Relaxed structures: Mg2PCl

Films of Mg2PCl with (11-20) faces were cut to different thicknesses. Each has the bulk's composition, and bare surfaces. Indices refer to the conventional cell of the ordered crystal (P3m1). The in-plane lattice was held at the bulk's, and all atoms relaxed.

The (11-20) surface of Mg2PCl (P3m1), 9.9 Å film, relaxed in PBE (VASP):
20
Lattice="6.514 0 0 0 6.8437 0 0 0 20.9025" pbc="T T F"
Cl 0.236 6.513 5.987
P 3.609 3.315 6.379
Mg 2.335 5.408 6.585
Mg 5.025 1.279 6.856
Mg 2.42 2.204 8.295
P 3.498 6.726 8.405
Mg 4.608 4.365 8.48
Cl 6.489 2.289 8.642
Mg 4.707 1.04 10.451
P 3.341 3.273 10.451
Mg 2.382 5.62 10.451
Cl 6.456 5.713 10.451
Cl 6.489 2.289 12.26
Mg 4.608 4.365 12.423
P 3.498 6.726 12.498
Mg 2.42 2.204 12.607
Mg 5.025 1.279 14.046
Mg 2.335 5.408 14.318
P 3.609 3.315 14.523
Cl 0.236 6.513 14.916

The (11-20) surface of Mg2PCl (P3m1), 11.9 Å film, relaxed in PBE (VASP):
24
Lattice="6.514 0 0 0 6.8437 0 0 0 22.8782" pbc="T T F"
Cl 0.255 6.531 5.973
P 3.675 3.357 6.426
Mg 2.369 5.439 6.563
Mg 5.058 1.29 6.882
Mg 2.451 2.241 8.317
P 3.486 6.76 8.384
Mg 4.665 4.437 8.512
Cl 0.006 2.241 8.718
Cl 6.409 5.634 10.319
Mg 2.342 5.623 10.398
Mg 4.68 1.041 10.479
P 3.39 3.314 10.487
Mg 4.68 4.463 12.4
P 3.39 6.736 12.391
Mg 2.342 2.201 12.48
Cl 6.409 2.212 12.559
Cl 0.006 5.663 14.16
Mg 4.665 1.015 14.367
P 3.486 3.338 14.494
Mg 2.451 5.663 14.562
Mg 5.058 4.711 15.996
Mg 2.369 2.017 16.315
P 3.675 6.779 16.452
Cl 0.255 3.109 16.906
